Relaxed surfaces of RuNi2Re2WO11F (P-1)

Miller indices refer to the conventional cell with roughly a = 13.9 Å, b = 5.6 Å, c = 4.9 Å, alpha = 93.0°, beta = 91.3°, gamma = 88.5°. A slab's termination, or an adsorbate's site, needn't be the most stable one. Unless it was free, the lattice is the bulk crystal's, which may come from another functional.

A (310) slab (4 F, 8 Ni, 44 O, 8 Re, 4 Ru and 4 W atoms), relaxed in RPBE with the first 36 atoms held:
72
Lattice="5.0311 0 0 -0.7901 21.8191 0 0 0 23.775" pbc="T T F"
Ni 1.314 8.956 9.761
O 2.096 10.692 9.984
O 0.626 7.099 10.16
W 1.393 5.488 10.258
Re 1.057 12.324 10.306
O 0.313 14.071 10.348
O 2.437 3.336 10.384
Ru 0.958 16 10.43
O 1.762 17.938 10.413
Re 0.766 19.638 10.699
O 0.165 21.38 10.669
Ni 1.583 1.445 10.978
O -0.151 4.433 11.118
O 4.544 11.462 11.147
O 2.719 15.37 11.237
O 4.208 18.861 11.55
O 3.256 0.817 11.741
F 3.09 7.931 11.67
O 1.807 12.537 12.034
F 1.973 5.422 12.105
O 0.065 16.311 12.225
O 1.554 19.803 12.538
O 0.519 1.892 12.628
O 0.182 8.921 12.657
Ni 3.48 11.909 12.797
O 4.108 13.793 13.106
Re 3.507 15.534 13.076
Ru 3.315 19.172 13.345
O 2.626 10.017 13.391
O 2.511 17.234 13.362
O 3.96 21.101 13.427
Re 4.006 1.029 13.469
W 3.67 7.865 13.517
O 4.437 6.254 13.615
O 2.967 2.662 13.791
Ni 3.749 4.397 14.014
O 2.942 10.989 7.256
O 2.66 18.219 7.666
F 3.509 3.533 7.841
O 0.158 12.007 8.553
O 0.568 4.68 8.799
Re 3.617 11.089 8.815
O -0.133 19.288 9.011
O 4.367 9.406 9.053
Re 3.283 18.367 9.238
Ni 3.614 7.703 9.317
O 2.73 12.95 9.33
O 4.255 16.729 9.434
O 3.024 5.833 9.494
W 4.103 3.573 9.642
Ru 3.536 14.858 9.609
O 4.847 1.944 9.748
O 2.487 20.162 9.759
Ni 4.124 0.054 10.165
Ni 0.939 13.3 13.61
O 0.216 11.409 14.027
O 1.786 15.01 14.016
W 0.96 9.78 14.133
Ru 0.737 20.315 14.166
O 2.039 7.52 14.281
O 0.018 18.443 14.341
O 2.333 0.404 14.445
Ni 1.449 5.65 14.458
Re 0.99 16.805 14.537
O 0.696 3.947 14.722
O 4.406 15.884 14.764
Re 1.446 2.264 14.96
O 4.495 8.674 14.976
O 4.905 1.347 15.222
F 1.554 9.821 15.934
O 1.613 16.953 16.109
O 2.121 2.364 16.519

A (310) slab with H added as an adsorbate (4 F, 1 H, 8 Ni, 44 O, 8 Re, 4 Ru and 4 W atoms, net moment 1 μB), relaxed in RPBE with the first 43 atoms held:
73
Lattice="5.0311 0 0 -0.7901 21.8191 0 0 0 23.775" pbc="T T F"
O 2.958 10.987 5.992
O 2.66 18.223 6.409
F 3.508 3.553 6.591
O 0.17 12.012 7.301
O 0.577 4.686 7.548
Re 3.613 11.108 7.556
O 4.37 9.428 7.83
O -0.132 19.288 7.762
Re 3.28 18.37 7.982
O 2.74 12.945 8.083
Ni 3.601 7.734 8.186
O 4.259 16.734 8.177
O 3.034 5.835 8.271
W 4.101 3.577 8.391
Ru 3.553 14.865 8.359
O 4.843 1.949 8.491
Ni 1.314 8.956 8.511
O 2.485 20.162 8.509
O 2.096 10.692 8.734
Ni 4.126 0.051 8.921
O 0.626 7.099 8.91
W 1.393 5.488 9.008
O 2.437 3.336 9.134
Re 1.057 12.324 9.056
O 0.313 14.071 9.098
Ru 0.958 16 9.18
O 1.762 17.938 9.163
Re 0.766 19.638 9.449
O 0.165 21.38 9.419
Ni 1.583 1.445 9.728
O -0.151 4.433 9.868
O 4.544 11.462 9.897
O 2.719 15.37 9.987
O 4.208 18.861 10.3
F 3.09 7.931 10.42
O 3.256 0.817 10.491
O 1.807 12.537 10.784
F 1.973 5.422 10.855
O 0.065 16.311 10.975
O 1.554 19.803 11.288
O 0.519 1.892 11.378
O 0.182 8.921 11.407
Ni 3.48 11.909 11.547
Re 3.577 15.478 11.712
O 4.146 13.731 11.866
Re 4.148 0.982 12.093
O 2.521 17.267 12.086
Ru 3.223 19.183 12.113
O 2.652 10.016 12.168
O 4.038 21.069 12.228
W 3.77 7.875 12.291
O 4.494 6.24 12.375
Ni 0.999 13.305 12.375
O 3.153 2.739 12.585
Ni 3.985 4.437 12.685
O 1.849 15.033 12.717
O 0.265 11.397 12.804
W 1.005 9.774 12.912
O 2.099 7.562 13.012
Ru 0.903 20.33 12.991
Ni 1.655 5.637 13.077
O 0.065 18.476 13.084
O 2.47 0.475 13.179
Re 1.005 16.824 13.252
O 0.896 3.935 13.439
O -0.563 15.868 13.439
H 2.4 19.661 13.666
Re 1.643 2.262 13.759
O 4.567 8.652 13.773
O 0.068 1.343 13.895
F 1.61 9.839 14.705
O 1.628 16.947 14.827
O 2.229 2.391 15.348

A (310) slab with OH added as an adsorbate (4 F, 1 H, 8 Ni, 45 O, 8 Re, 4 Ru and 4 W atoms, net moment 0.7 μB), relaxed in RPBE with the first 43 atoms held:
74
Lattice="5.0311 0 0 -0.7901 21.8191 0 0 0 23.775" pbc="T T F"
O 2.958 10.987 5.992
O 2.66 18.223 6.409
F 3.508 3.553 6.591
O 0.17 12.012 7.301
O 0.577 4.686 7.548
Re 3.613 11.108 7.556
O 4.37 9.428 7.83
O -0.132 19.288 7.762
Re 3.28 18.37 7.982
O 2.74 12.945 8.083
Ni 3.601 7.734 8.186
O 4.259 16.734 8.177
O 3.034 5.835 8.271
W 4.101 3.577 8.391
Ru 3.553 14.865 8.359
O 4.843 1.949 8.491
Ni 1.314 8.956 8.511
O 2.485 20.162 8.509
O 2.096 10.692 8.734
Ni 4.126 0.051 8.921
O 0.626 7.099 8.91
W 1.393 5.488 9.008
O 2.437 3.336 9.134
Re 1.057 12.324 9.056
O 0.313 14.071 9.098
Ru 0.958 16 9.18
O 1.762 17.938 9.163
Re 0.766 19.638 9.449
O 0.165 21.38 9.419
Ni 1.583 1.445 9.728
O -0.151 4.433 9.868
O 4.544 11.462 9.897
O 2.719 15.37 9.987
O 4.208 18.861 10.3
F 3.09 7.931 10.42
O 3.256 0.817 10.491
O 1.807 12.537 10.784
F 1.973 5.422 10.855
O 0.065 16.311 10.975
O 1.554 19.803 11.288
O 0.519 1.892 11.378
O 0.182 8.921 11.407
Ni 3.48 11.909 11.547
Re 3.58 15.469 11.71
O 4.144 13.72 11.853
Re 4.124 1.012 12.096
O 2.543 17.263 12.09
Ru 3.349 19.157 12.076
O 4.054 21.099 12.14
O 2.655 10.012 12.171
W 3.766 7.881 12.292
O 4.484 6.244 12.381
Ni 0.993 13.281 12.377
O 3.132 2.755 12.587
Ni 3.967 4.445 12.69
O 1.842 15.015 12.712
O 0.268 11.392 12.81
W 1.007 9.767 12.915
O 2.092 7.566 13.011
Ru 0.723 20.371 12.982
O 2.401 0.494 13.138
Ni 1.64 5.638 13.062
O 0.064 18.429 13.057
Re 1.011 16.775 13.229
O 0.872 3.939 13.433
O -0.572 15.826 13.435
Re 1.609 2.258 13.753
O 4.565 8.655 13.775
O 0.023 1.342 13.896
O 2.457 19.711 13.905
H 2.294 18.964 14.513
F 1.613 9.834 14.708
O 1.612 16.948 14.819
O 2.198 2.38 15.34

A (310) slab with OH added as an adsorbate (4 F, 1 H, 8 Ni, 45 O, 8 Re, 4 Ru and 4 W atoms, net moment 1 μB), relaxed in RPBE with the first 43 atoms held:
74
Lattice="5.0311 0 0 -0.7901 21.8191 0 0 0 23.775" pbc="T T F"
O 2.958 10.987 5.992
O 2.66 18.223 6.409
F 3.508 3.553 6.591
O 0.17 12.012 7.301
O 0.577 4.686 7.548
Re 3.613 11.108 7.556
O 4.37 9.428 7.83
O -0.132 19.288 7.762
Re 3.28 18.37 7.982
O 2.74 12.945 8.083
Ni 3.601 7.734 8.186
O 4.259 16.734 8.177
O 3.034 5.835 8.271
W 4.101 3.577 8.391
Ru 3.553 14.865 8.359
O 4.843 1.949 8.491
Ni 1.314 8.956 8.511
O 2.485 20.162 8.509
O 2.096 10.692 8.734
Ni 4.126 0.051 8.921
O 0.626 7.099 8.91
W 1.393 5.488 9.008
O 2.437 3.336 9.134
Re 1.057 12.324 9.056
O 0.313 14.071 9.098
Ru 0.958 16 9.18
O 1.762 17.938 9.163
Re 0.766 19.638 9.449
O 0.165 21.38 9.419
Ni 1.583 1.445 9.728
O -0.151 4.433 9.868
O 4.544 11.462 9.897
O 2.719 15.37 9.987
O 4.208 18.861 10.3
F 3.09 7.931 10.42
O 3.256 0.817 10.491
O 1.807 12.537 10.784
F 1.973 5.422 10.855
O 0.065 16.311 10.975
O 1.554 19.803 11.288
O 0.519 1.892 11.378
O 0.182 8.921 11.407
Ni 3.48 11.909 11.547
Re 3.591 15.475 11.712
O 4.149 13.728 11.874
Re 4.165 0.951 12.089
O 2.547 17.266 12.12
Ru 3.264 19.17 12.121
O 3.926 21.047 12.134
O 2.649 10.006 12.178
W 3.775 7.851 12.29
O 4.498 6.216 12.366
Ni 1.002 13.299 12.381
O 3.164 2.703 12.6
Ni 4.002 4.406 12.686
O 1.852 15.032 12.73
O 0.263 11.394 12.81
W 0.999 9.77 12.913
O 2.11 7.526 13.008
Ni 1.684 5.589 13.081
O 0.067 18.453 13.102
O 2.548 0.43 13.215
Ru 1.137 20.175 13.221
Re 1.046 16.807 13.284
O -0.535 15.866 13.44
O 0.936 3.888 13.466
Re 1.675 2.21 13.79
O 4.57 8.631 13.769
O 0.098 1.305 13.881
F 1.604 9.819 14.707
O 1.646 16.915 14.87
O 0.848 20.384 15.088
O 2.242 2.341 15.382
H 0.364 19.651 15.512

A (310) slab (4 F, 8 Ni, 44 O, 8 Re, 4 Ru and 4 W atoms, net moment 0.1 μB), relaxed in RPBE with the first 43 atoms held:
72
Lattice="5.0311 0 0 -0.7901 21.8191 0 0 0 23.775" pbc="T T F"
O 2.958 10.987 5.992
O 2.66 18.223 6.409
F 3.508 3.553 6.591
O 0.17 12.012 7.301
O 0.577 4.686 7.548
Re 3.613 11.108 7.556
O 4.37 9.428 7.83
O -0.132 19.288 7.762
Re 3.28 18.37 7.982
O 2.74 12.945 8.083
Ni 3.601 7.734 8.186
O 4.259 16.734 8.177
O 3.034 5.835 8.271
W 4.101 3.577 8.391
Ru 3.553 14.865 8.359
O 4.843 1.949 8.491
Ni 1.314 8.956 8.511
O 2.485 20.162 8.509
O 2.096 10.692 8.734
Ni 4.126 0.051 8.921
O 0.626 7.099 8.91
W 1.393 5.488 9.008
O 2.437 3.336 9.134
Re 1.057 12.324 9.056
O 0.313 14.071 9.098
Ru 0.958 16 9.18
O 1.762 17.938 9.163
Re 0.766 19.638 9.449
O 0.165 21.38 9.419
Ni 1.583 1.445 9.728
O -0.151 4.433 9.868
O 4.544 11.462 9.897
O 2.719 15.37 9.987
O 4.208 18.861 10.3
F 3.09 7.931 10.42
O 3.256 0.817 10.491
O 1.807 12.537 10.784
F 1.973 5.422 10.855
O 0.065 16.311 10.975
O 1.554 19.803 11.288
O 0.519 1.892 11.378
O 0.182 8.921 11.407
Ni 3.48 11.909 11.547
Re 3.596 15.48 11.723
O 4.15 13.73 11.877
Re 4.122 1.011 12.099
O 2.546 17.276 12.098
O 2.654 10.011 12.169
Ru 3.262 19.173 12.164
W 3.767 7.878 12.292
O 3.948 21.104 12.257
O 4.491 6.242 12.377
Ni 1.007 13.315 12.38
O 3.122 2.747 12.582
Ni 3.956 4.445 12.689
O 1.858 15.049 12.728
O 0.271 11.399 12.806
W 1.004 9.774 12.913
O 2.096 7.557 13.01
Ru 0.824 20.313 12.952
Ni 1.633 5.634 13.068
O 0.022 18.482 13.115
O 2.426 0.467 13.187
Re 1.053 16.843 13.277
O 0.874 3.934 13.442
O -0.539 15.894 13.435
Re 1.612 2.255 13.76
O 4.565 8.656 13.772
O 0.024 1.363 13.91
F 1.611 9.835 14.705
O 1.668 16.975 14.852
O 2.208 2.385 15.345
